Relaxed structures: Fm-3m Rh(111) on P-3m1 SrMg2N2(10-11)

12 cells of Rh(111) on 3 of SrMg2N2(10-11), with [2-31] along [2-1-1-3]; the film is strained by +4.3% and −2.2% in the plane and −0.4% along its normal. The learned potential PET-MAD placed the film on the substrate, for up to three pairs of terminations. DFT then relaxed up to 6 Å on each side of the interface, with the rest of the substrate held and the rest of the film rigid, and the same atoms of each slab alone.

The interface (Mg42N42Rh72Sr21), relaxed in r2SCAN+rVV10:
177
Lattice="1.8013 7.0607 0 -10.808 0 0 0 0 44.8" pbc="T T F"
Mg -7.209 2.776 6.834
Mg -3.606 2.776 6.834
Mg -0.004 2.776 6.834
N -9.009 3.717 7.341
N -5.406 3.717 7.341
N -1.804 3.717 7.341
Sr -7.202 5.916 7.296
Sr -3.6 5.916 7.296
Sr 0.003 5.916 7.296
N -7.207 0.815 7.745
N -3.604 0.815 7.745
N -0.002 0.815 7.745
Mg -9.01 1.743 8.425
Mg -5.407 1.743 8.425
Mg -1.805 1.743 8.425
Mg -9.008 4.224 9.421
Mg -5.405 4.224 9.421
Mg -1.802 4.224 9.421
N -7.206 5.171 10.111
N -3.603 5.171 10.111
N -0.001 5.171 10.111
Sr -7.205 0.129 10.301
Sr -3.603 0.129 10.301
Sr 0 0.129 10.301
N -9.007 2.227 10.48
N -5.404 2.227 10.48
N -1.802 2.227 10.48
Mg -7.206 3.183 11.118
Mg -3.604 3.183 11.118
Mg -0.001 3.183 11.118
Mg -7.205 5.588 12.252
Mg -3.603 5.588 12.252
Mg 0 5.588 12.252
N -9.007 6.552 12.938
N -5.404 6.552 12.938
N -1.801 6.552 12.938
Sr -9.007 1.546 13.085
Sr -5.404 1.546 13.085
Sr -1.801 1.546 13.085
N -7.205 3.601 13.232
N -3.603 3.601 13.232
N 0 3.601 13.232
Mg -9.007 4.564 13.916
Mg -5.404 4.564 13.916
Mg -1.801 4.564 13.916
Mg -9.007 6.967 15.051
Mg -5.404 6.967 15.051
Mg -1.801 6.967 15.051
N -9.007 0.87 15.736
N -5.404 0.87 15.736
N -1.801 0.87 15.736
Sr -7.205 2.925 15.883
Sr -3.603 2.925 15.883
Sr 0 2.925 15.883
N -9.007 4.98 16.03
N -5.404 4.98 16.03
N -1.801 4.98 16.03
Mg -7.205 5.943 16.715
Mg -3.603 5.943 16.715
Mg 0 5.943 16.715
Mg -9.007 1.285 17.85
Mg -5.404 1.285 17.85
Mg -1.801 1.285 17.85
N -7.205 2.248 18.535
N -3.603 2.248 18.535
N 0 2.248 18.535
Sr -9.007 4.303 18.682
Sr -5.404 4.303 18.682
Sr -1.801 4.303 18.682
N -7.205 6.359 18.829
N -3.603 6.359 18.829
N 0 6.359 18.829
Mg -7.205 0.261 19.514
Mg -3.603 0.261 19.514
Mg 0 0.261 19.514
Mg -7.213 2.661 20.652
Mg -3.593 2.661 20.654
Mg 0.001 2.657 20.666
N -9.008 3.587 21.314
N -5.402 3.612 21.264
N -1.799 3.593 21.321
Sr -7.2 5.724 21.467
Sr -3.602 5.724 21.461
Sr 0 5.726 21.477
N -7.212 0.67 21.639
N -3.591 0.673 21.642
N 0 0.671 21.662
Mg -5.405 1.593 22.308
Mg -9.005 1.594 22.358
Mg -1.797 1.604 22.363
Mg -8.994 4.097 23.342
Mg -5.393 4.08 23.305
Mg -1.815 4.119 23.349
N -7.202 5.001 23.93
N -3.602 5.026 23.933
N 0.008 5.011 23.943
N -5.389 2.149 24.339
N -9.019 2.131 24.501
N -1.789 2.135 24.511
Sr -8.998 6.949 24.497
Sr -5.378 6.966 24.517
Sr -1.827 7.023 24.513
Mg -0.007 3.142 24.932
Mg -7.164 3.116 24.957
Mg -3.63 3.16 25.008
Rh -9.261 2.046 26.775
Rh -1.476 1.972 26.792
Rh -5.165 4.432 27.25
Rh -2.435 4.445 27.238
Rh -7.868 4.478 27.212
Rh 0.273 4.499 27.191
Rh -6.641 2.015 27.264
Rh -4.073 1.975 27.294
Rh -3.677 6.72 27.291
Rh -0.971 6.743 27.329
Rh -6.392 6.757 27.315
Rh 1.736 6.812 27.337
Rh 0.062 2.805 29.191
Rh -8.067 2.823 29.277
Rh -2.62 2.818 29.3
Rh -9.508 0.54 29.39
Rh -6.826 0.49 29.412
Rh -4.11 0.478 29.437
Rh -1.389 0.551 29.383
Rh -5.341 2.848 29.39
Rh -9.235 5.187 29.388
Rh -6.536 5.184 29.393
Rh -3.829 5.171 29.385
Rh -1.121 5.157 29.396
Rh -8.15 1.292 31.527
Rh -5.447 1.285 31.54
Rh -2.737 1.287 31.53
Rh -0.038 1.289 31.521
Rh -9.378 3.614 31.491
Rh -6.674 3.624 31.53
Rh -3.961 3.627 31.525
Rh -1.261 3.61 31.501
Rh -7.869 5.98 31.523
Rh -5.164 5.983 31.535
Rh -2.459 5.97 31.539
Rh 0.241 5.971 31.519
Rh -9.496 2.066 33.703
Rh -6.794 2.066 33.703
Rh -4.092 2.066 33.703
Rh -1.39 2.066 33.703
Rh -7.995 4.42 33.703
Rh -5.293 4.42 33.703
Rh -2.591 4.42 33.703
Rh 0.111 4.42 33.703
Rh -6.493 6.773 33.703
Rh -3.791 6.773 33.703
Rh -1.089 6.773 33.703
Rh 1.613 6.773 33.703
Rh -9.628 0.507 35.855
Rh -6.926 0.507 35.855
Rh -4.224 0.507 35.855
Rh -1.522 0.507 35.855
Rh -8.127 2.861 35.855
Rh -5.425 2.861 35.855
Rh -2.723 2.861 35.855
Rh -0.021 2.861 35.855
Rh -9.328 5.215 35.855
Rh -6.626 5.215 35.855
Rh -3.924 5.215 35.855
Rh -1.222 5.215 35.855
Rh -8.266 1.298 37.975
Rh -5.564 1.298 37.975
Rh -2.862 1.298 37.975
Rh -0.16 1.298 37.975
Rh -9.466 3.652 37.975
Rh -6.764 3.652 37.975
Rh -4.062 3.652 37.975
Rh -1.361 3.652 37.975
Rh -7.965 6.005 37.975
Rh -5.263 6.005 37.975
Rh -2.561 6.005 37.975
Rh 0.141 6.005 37.975

The strained slab of Fm-3m Rh(111) alone (Rh72), relaxed in r2SCAN+rVV10:
72
Lattice="1.8013 7.0607 0 -10.808 0 0 0 0 24" pbc="T T F"
Rh -9.377 2.034 6.641
Rh -6.675 2.034 6.641
Rh -3.973 2.034 6.641
Rh -1.271 2.034 6.641
Rh -7.877 4.387 6.641
Rh -5.174 4.388 6.641
Rh -2.472 4.388 6.641
Rh 0.229 4.387 6.641
Rh -9.076 6.741 6.641
Rh -6.374 6.742 6.641
Rh -3.673 6.741 6.641
Rh -0.97 6.742 6.641
Rh -9.521 0.476 8.76
Rh -6.819 0.476 8.76
Rh -4.117 0.476 8.76
Rh -1.415 0.476 8.76
Rh -8.02 2.829 8.76
Rh -5.318 2.83 8.76
Rh -2.616 2.83 8.76
Rh 0.086 2.83 8.76
Rh -9.221 5.183 8.759
Rh -6.52 5.183 8.759
Rh -3.818 5.183 8.759
Rh -1.115 5.183 8.759
Rh -8.147 1.264 10.915
Rh -5.445 1.265 10.914
Rh -2.744 1.264 10.915
Rh -0.042 1.264 10.915
Rh -9.348 3.618 10.915
Rh -6.646 3.618 10.915
Rh -3.944 3.618 10.915
Rh -1.242 3.618 10.915
Rh -7.848 5.971 10.914
Rh -5.146 5.971 10.914
Rh -2.444 5.971 10.914
Rh 0.258 5.972 10.914
Rh -9.484 2.057 13.095
Rh -6.782 2.057 13.095
Rh -4.08 2.057 13.095
Rh -1.378 2.057 13.095
Rh -7.983 4.41 13.095
Rh -5.281 4.41 13.095
Rh -2.579 4.41 13.095
Rh 0.123 4.41 13.095
Rh -6.482 6.764 13.095
Rh -3.78 6.764 13.095
Rh -1.078 6.764 13.095
Rh 1.624 6.764 13.095
Rh -9.617 0.498 15.247
Rh -6.915 0.498 15.247
Rh -4.213 0.498 15.247
Rh -1.511 0.498 15.247
Rh -8.116 2.851 15.247
Rh -5.414 2.851 15.247
Rh -2.712 2.851 15.247
Rh -0.01 2.851 15.247
Rh -9.316 5.205 15.247
Rh -6.614 5.205 15.247
Rh -3.913 5.205 15.247
Rh -1.21 5.205 15.247
Rh -8.254 1.289 17.367
Rh -5.552 1.289 17.367
Rh -2.85 1.289 17.367
Rh -0.148 1.289 17.367
Rh -9.455 3.642 17.367
Rh -6.753 3.642 17.367
Rh -4.051 3.642 17.367
Rh -1.349 3.642 17.367
Rh -7.954 5.996 17.367
Rh -5.252 5.996 17.367
Rh -2.55 5.996 17.367
Rh 0.152 5.996 17.367
